Relaxed structures: V6IrGe

In V6IrGe, every Ge atom was replaced by Co or Ga. Each began in the structure of V6IrGe, and the atoms and the lattice relaxed within its symmetry.

V6IrGe (Pm-3), relaxed in rVV10 (Quantum ESPRESSO):
{"group": "Pm-3", "cell": {"a": 4.794}, "sites": [["Ge", "1b", 0.5, 0.5, 0.5], ["Ir", "1a", 0, 0, 0], ["V", "6f", 0, 0.5, 0.2488]]}

V6IrGe (Pm-3), relaxed in SCAN (VASP):
{"group": "Pm-3", "cell": {"a": 4.722}, "sites": [["Ge", "1b", 0.5, 0.5, 0.5], ["Ir", "1a", 0, 0, 0], ["V", "6f", 0, 0.5, 0.247]]}

V6IrGe (Pm-3), relaxed in r2SCAN-L (VASP):
{"group": "Pm-3", "cell": {"a": 4.763}, "sites": [["Ge", "1b", 0.5, 0.5, 0.5], ["Ir", "1a", 0, 0, 0], ["V", "6f", 0, 0.5, 0.2482]]}

V6IrGe (Pm-3), relaxed in HISS (our DFT code):
{"group": "Pm-3", "cell": {"a": 4.708}, "sites": [["Ge", "1b", 0.5, 0.5, 0.5], ["Ir", "1a", 0, 0, 0], ["V", "6f", 0, 0.5, 0.2449]]}

V6IrCo (Pm-3), relaxed in r2SCAN (our DFT code):
{"group": "Pm-3", "cell": {"a": 4.693}, "sites": [["Co", "1b", 0.5, 0.5, 0.5], ["Ir", "1a", 0, 0, 0], ["V", "6f", 0, 0.5, 0.2542]]}

V6IrCo (Pm-3), relaxed in HISS (our DFT code):
{"group": "Pm-3", "cell": {"a": 4.652}, "sites": [["Co", "1b", 0.5, 0.5, 0.5], ["Ir", "1a", 0, 0, 0], ["V", "6f", 0, 0.5, 0.258]]}

V6IrGa (Pm-3), relaxed in rVV10 (Quantum ESPRESSO):
{"group": "Pm-3", "cell": {"a": 4.799}, "sites": [["Ga", "1b", 0.5, 0.5, 0.5], ["Ir", "1a", 0, 0, 0], ["V", "6f", 0, 0.5, 0.2474]]}

V6IrGa (Pm-3), relaxed in SCAN (VASP):
{"group": "Pm-3", "cell": {"a": 4.727}, "sites": [["Ga", "1b", 0.5, 0.5, 0.5], ["Ir", "1a", 0, 0, 0], ["V", "6f", 0, 0.5, 0.2463]]}

V6IrGa (Pm-3), relaxed in r2SCAN-L (VASP):
{"group": "Pm-3", "cell": {"a": 4.765}, "sites": [["Ga", "1b", 0.5, 0.5, 0.5], ["Ir", "1a", 0, 0, 0], ["V", "6f", 0, 0.5, 0.2475]]}
